Relaxed surfaces of YCu3V4O12 (Im-3)

Miller indices refer to the conventional cell with roughly a = 7.2 Å. A slab's termination, or an adsorbate's site, needn't be the most stable one. Unless it was free, the lattice is the bulk crystal's, which may come from another functional.

A (111) slab with H added as an adsorbate (15 Cu, 1 H, 60 O, 20 V and 5 Y atoms, net moment 11 μB), relaxed in r2SCAN with the first 54 atoms held:
101
Lattice="10.3087 0 0 5.1543 8.9276 0 0 0 26.0153" pbc="T T F"
O 5.2 0.985 6.089
O 3.429 4.234 6.179
O 7.283 3.987 6.35
O 6.106 8.731 6.302
O 13.776 8.85 6.282
Cu 12.67 7.374 6.371
Y 5.163 3.037 6.642
Cu 7.82 8.152 6.553
O 11.699 5.817 6.675
O 9.566 7.546 6.69
V 9.928 0.022 7.322
V 12.628 4.599 7.442
V 10.29 8.89 7.466
V 7.479 4.628 7.875
O 11.281 3.675 8.035
O 7.885 6.306 8.015
O 11.733 7.992 8.103
O 9.703 1.457 8.434
O 5.917 1.752 8.443
O 3.65 2.932 8.404
Cu 2.623 1.372 8.518
O 5.833 4.391 8.461
Cu 7.777 1.534 8.567
Cu 4.923 6.013 8.606
Y 10.258 6.129 8.641
O 14.546 7.755 8.615
O 6.744 8.721 8.785
O 8.724 3.981 8.939
O 12.915 5.579 8.987
O 9.379 8.308 9.113
V 10.396 2.952 9.617
V 5.059 2.916 9.69
V 7.647 7.496 9.696
V 12.876 7.514 9.674
O 7.85 0.347 10.215
O 1.529 1.956 10.215
O 6.083 6.625 10.215
O 10.909 4.532 10.609
O 8.779 6.141 10.609
O 11.238 7.181 10.609
Y 0 0 10.706
Cu 5.154 0 10.706
Cu 2.577 4.464 10.706
Cu 7.732 4.464 10.706
O 4.225 1.746 10.803
O 6.684 2.786 10.803
O 4.554 4.395 10.803
O 9.38 2.302 11.196
O 13.934 6.972 11.196
O 7.613 8.581 11.196
V 2.577 1.488 11.758
V 7.732 1.488 11.758
V 5.154 5.952 11.758
V 10.309 5.952 11.758
O 6.076 0.673 12.296
O 2.715 3.318 12.32
O 6.662 4.94 12.38
O 0.911 1.2 12.695
Y 5.232 2.995 12.666
Cu 10.31 2.959 12.747
O 8.77 0.173 12.767
Cu 7.689 7.438 12.789
O 5.724 7.491 12.771
Cu 12.914 7.452 12.812
O 9.692 7.371 12.933
O 9.391 4.763 12.973
O 11.863 5.79 12.986
O 3.63 1.05 13.286
O 7.579 2.71 13.324
O 4.245 5.159 13.362
V 5.079 0.058 13.786
V 2.656 4.482 13.834
V 15.42 8.9 13.937
V 7.767 4.516 13.955
O 11.302 3.526 14.355
O 11.86 7.997 14.438
O 7.792 6.413 14.524
O 5.726 1.692 14.707
Y 10.389 6.095 14.817
Cu 7.702 1.636 14.887
O 9.63 1.49 14.989
Cu 2.509 1.605 15.052
O 3.543 3.179 15.149
O 1.511 0.032 15.158
O 6.127 4.267 15.241
Cu 5.131 5.913 15.166
O 14.51 7.551 15.282
O 12.559 5.55 15.469
O 9.067 4.321 15.609
O 9.505 8.21 15.554
V 10.23 3 15.669
V 7.785 7.725 15.743
V 5.133 2.888 15.859
V 12.839 7.906 15.95
H 12.612 5.051 16.295
O 7.71 0.588 16.463
O 11.103 2.94 17.008
O 11.703 7.32 17.084
Cu 5.662 0.2 17.197
O 7.489 7.185 17.205
O 5.203 2.056 17.304

A (111) slab with H added as an adsorbate (15 Cu, 1 H, 60 O, 20 V and 5 Y atoms, net moment 11 μB), relaxed in r2SCAN with the first 50 atoms held:
101
Lattice="10.3087 0 0 5.1543 8.9276 0 0 0 26.0153" pbc="T T F"
O 5.152 1.882 6.243
O 7.5 7.161 6.342
Cu 5.633 0.049 6.414
O 10.953 2.876 6.447
O 11.55 7.142 6.626
O 7.696 0.412 7.053
V 5.128 2.86 7.605
V 12.847 7.75 7.628
V 10.178 2.974 7.832
V 7.775 7.708 7.805
O 9.021 4.305 7.935
O 9.496 8.21 8.001
O 12.669 5.561 8.204
O 14.544 7.512 8.294
O 1.513 0.044 8.362
O 6.141 4.218 8.45
Cu 5.161 5.876 8.426
O 9.593 1.457 8.524
Cu 2.52 1.617 8.55
Cu 7.68 1.559 8.613
O 3.618 3.164 8.597
Y 10.468 6.049 8.615
O 5.76 1.61 8.786
O 7.788 6.401 9.019
O 11.284 3.558 9.097
O 11.878 7.963 9.127
V 7.763 4.485 9.601
V 2.643 4.572 9.59
V 15.425 8.891 9.597
V 5.097 0.035 9.723
O 3.625 1.02 10.215
O 7.613 2.629 10.215
O 4.225 5.278 10.215
O 9.38 4.722 10.609
O 11.838 5.762 10.609
O 9.708 7.371 10.609
Y 5.154 2.976 10.706
Cu 10.309 2.976 10.706
Cu 7.732 7.44 10.706
Cu 12.886 7.44 10.706
O 8.779 0.19 10.803
O 0.929 1.23 10.803
O 5.755 7.508 10.803
O 6.083 0.674 11.196
O 2.696 3.323 11.196
O 6.684 4.932 11.196
V 2.577 1.488 11.758
V 7.732 1.488 11.758
V 5.154 5.952 11.758
V 10.309 5.952 11.758
O 13.904 6.938 12.336
O 7.662 8.563 12.283
O 9.392 2.339 12.39
Y 0.022 0.033 12.725
O 4.249 1.701 12.675
O 6.654 2.798 12.724
O 4.543 4.358 12.702
Cu 7.759 4.436 12.768
Cu 10.331 8.92 12.816
Cu 2.577 4.447 12.85
O 10.94 4.561 13.044
O 8.785 6.142 12.985
O 11.234 7.182 12.976
O 6.094 6.63 13.22
O 7.922 0.351 13.258
O 1.527 1.929 13.277
V 5.037 2.933 13.812
V 7.647 7.485 13.812
V 12.931 7.504 13.845
V 10.388 2.984 13.938
O 9.392 8.342 14.493
O 8.736 4.01 14.634
O 12.977 5.541 14.596
O 6.648 8.702 14.696
Cu 7.865 1.533 14.937
Cu 4.962 6.03 14.911
Y 10.283 6.14 14.882
O 14.579 7.765 14.85
Cu 2.543 1.348 14.96
O 9.747 1.497 15.106
O 6.012 1.696 15.102
O 3.726 2.805 15.102
O 5.833 4.371 15.055
O 11.831 7.929 15.397
O 11.336 3.653 15.546
O 7.842 6.345 15.506
V 7.472 4.669 15.648
V 5.285 0.098 15.912
V 10.118 0.035 16.129
V 12.647 4.614 16.129
Y 5.227 3.012 16.893
O 11.756 5.824 16.94
O 9.623 7.401 16.894
Cu 7.915 8.217 17.043
Cu 12.843 7.327 17.128
O 1.155 0.084 17.175
O 7.284 4.04 17.186
O 14.014 8.723 17.217
O 3.505 4.203 17.326
O 5.104 0.942 17.407
H 10.097 7.223 17.713

A (111) slab (15 Cu, 60 O, 20 V and 5 Y atoms, net moment 10 μB), relaxed in r2SCAN with the first 54 atoms held:
100
Lattice="10.3087 0 0 5.1543 8.9276 0 0 0 26.0153" pbc="T T F"
O 5.2 0.985 6.089
O 3.429 4.234 6.179
O 7.283 3.987 6.35
O 6.106 8.731 6.302
O 13.776 8.85 6.282
Cu 12.67 7.374 6.371
Y 5.163 3.037 6.642
Cu 7.82 8.152 6.553
O 11.699 5.817 6.675
O 9.566 7.546 6.69
V 9.928 0.022 7.322
V 12.628 4.599 7.442
V 10.29 8.89 7.466
V 7.479 4.628 7.875
O 11.281 3.675 8.035
O 7.885 6.306 8.015
O 11.733 7.992 8.103
O 9.703 1.457 8.434
O 5.917 1.752 8.443
O 3.65 2.932 8.404
Cu 2.623 1.372 8.518
O 5.833 4.391 8.461
Cu 7.777 1.534 8.567
Cu 4.923 6.013 8.606
Y 10.258 6.129 8.641
O 14.546 7.755 8.615
O 6.744 8.721 8.785
O 8.724 3.981 8.939
O 12.915 5.579 8.987
O 9.379 8.308 9.113
V 10.396 2.952 9.617
V 5.059 2.916 9.69
V 7.647 7.496 9.696
V 12.876 7.514 9.674
O 7.85 0.347 10.215
O 1.529 1.956 10.215
O 6.083 6.625 10.215
O 10.909 4.532 10.609
O 8.779 6.141 10.609
O 11.238 7.181 10.609
Y 0 0 10.706
Cu 5.154 0 10.706
Cu 2.577 4.464 10.706
Cu 7.732 4.464 10.706
O 4.225 1.746 10.803
O 6.684 2.786 10.803
O 4.554 4.395 10.803
O 9.38 2.302 11.196
O 13.934 6.972 11.196
O 7.613 8.581 11.196
V 2.577 1.488 11.758
V 7.732 1.488 11.758
V 5.154 5.952 11.758
V 10.309 5.952 11.758
O 6.079 0.665 12.285
O 2.735 3.289 12.338
O 6.679 4.942 12.371
O 0.915 1.197 12.691
Y 5.186 3.023 12.683
Cu 10.327 2.96 12.743
O 8.771 0.172 12.752
Cu 7.692 7.421 12.785
Cu 12.911 7.442 12.773
O 5.727 7.497 12.755
O 11.871 5.778 12.908
O 9.688 7.352 12.941
O 9.398 4.743 12.958
O 3.63 1.013 13.276
O 7.587 2.704 13.342
O 4.292 5.144 13.332
V 5.079 0.036 13.761
V 7.789 4.494 13.944
V 12.942 4.579 13.931
V 15.418 8.887 13.934
O 11.302 3.514 14.363
O 11.876 7.979 14.375
O 7.768 6.396 14.516
O 5.74 1.655 14.697
Cu 7.691 1.583 14.904
Y 10.461 6.074 14.899
O 9.602 1.459 14.988
Cu 2.492 1.603 15.03
O 3.581 3.132 15.093
Cu 5.146 5.876 15.147
O 1.5 0.027 15.156
O 14.527 7.516 15.238
O 6.146 4.228 15.254
O 12.649 5.538 15.319
O 9.494 8.224 15.518
O 9.066 4.31 15.6
V 10.218 2.972 15.663
V 7.778 7.714 15.724
V 5.145 2.854 15.845
V 12.836 7.79 15.888
O 7.679 0.453 16.462
O 11.562 7.17 16.891
O 11.033 2.862 17.025
Cu 5.627 0.108 17.091
O 7.517 7.188 17.196
O 5.21 1.987 17.271

A (111) slab with S added as an adsorbate (15 Cu, 60 O, 1 S, 20 V and 5 Y atoms, net moment 8 μB), relaxed in r2SCAN with the first 54 atoms held:
101
Lattice="10.3087 0 0 5.1543 8.9276 0 0 0 26.0153" pbc="T T F"
O 5.2 0.985 6.089
O 3.429 4.234 6.179
O 7.283 3.987 6.35
O 6.106 8.731 6.302
O 13.776 8.85 6.282
Cu 12.67 7.374 6.371
Y 5.163 3.037 6.642
Cu 7.82 8.152 6.553
O 11.699 5.817 6.675
O 9.566 7.546 6.69
V 9.928 0.022 7.322
V 12.628 4.599 7.442
V 10.29 8.89 7.466
V 7.479 4.628 7.875
O 11.281 3.675 8.035
O 7.885 6.306 8.015
O 11.733 7.992 8.103
O 9.703 1.457 8.434
O 5.917 1.752 8.443
O 3.65 2.932 8.404
Cu 2.623 1.372 8.518
O 5.833 4.391 8.461
Cu 7.777 1.534 8.567
Cu 4.923 6.013 8.606
Y 10.258 6.129 8.641
O 14.546 7.755 8.615
O 6.744 8.721 8.785
O 8.724 3.981 8.939
O 12.915 5.579 8.987
O 9.379 8.308 9.113
V 10.396 2.952 9.617
V 5.059 2.916 9.69
V 7.647 7.496 9.696
V 12.876 7.514 9.674
O 7.85 0.347 10.215
O 1.529 1.956 10.215
O 6.083 6.625 10.215
O 10.909 4.532 10.609
O 8.779 6.141 10.609
O 11.238 7.181 10.609
Y 0 0 10.706
Cu 5.154 0 10.706
Cu 2.577 4.464 10.706
Cu 7.732 4.464 10.706
O 4.225 1.746 10.803
O 6.684 2.786 10.803
O 4.554 4.395 10.803
O 9.38 2.302 11.196
O 13.934 6.972 11.196
O 7.613 8.581 11.196
V 2.577 1.488 11.758
V 7.732 1.488 11.758
V 5.154 5.952 11.758
V 10.309 5.952 11.758
O 6.066 0.694 12.32
O 2.763 3.29 12.343
O 6.661 4.882 12.314
O 8.768 0.175 12.723
O 0.912 1.181 12.654
Cu 10.363 2.938 12.714
Y 5.204 3.022 12.721
O 5.748 7.495 12.73
Cu 7.703 7.446 12.781
Cu 12.886 7.446 12.781
O 9.441 4.681 12.87
O 11.876 5.776 12.908
O 9.704 7.372 12.872
O 3.667 1.014 13.25
O 7.563 2.653 13.341
O 4.288 5.197 13.375
V 4.999 0.061 13.82
V 7.78 4.532 13.874
V 2.657 4.603 14
V 15.388 8.843 13.958
O 7.832 6.199 14.223
O 11.318 3.548 14.327
O 11.804 7.98 14.388
Y 10.332 6.058 14.818
O 5.698 1.534 14.944
O 9.584 1.466 14.943
O 1.497 0.067 15.033
Cu 7.654 1.537 14.955
O 6.13 4.215 14.988
O 14.569 7.614 15.057
O 3.541 3.279 15.247
Cu 5.366 6.037 15.152
O 12.646 5.644 15.327
O 9.283 8.015 15.334
V 10.268 2.95 15.59
O 9.068 4.236 15.555
V 5.177 2.99 15.871
V 12.715 7.715 15.911
V 7.619 8.14 16.129
O 7.771 0.322 16.463
O 6.74 6.816 16.52
Cu 2.72 2.118 16.635
O 11.199 2.845 16.928
O 11.373 7.171 16.869
O 5.378 3.019 17.45
Cu 9.97 8.344 17.356
S 2.976 0.402 17.973
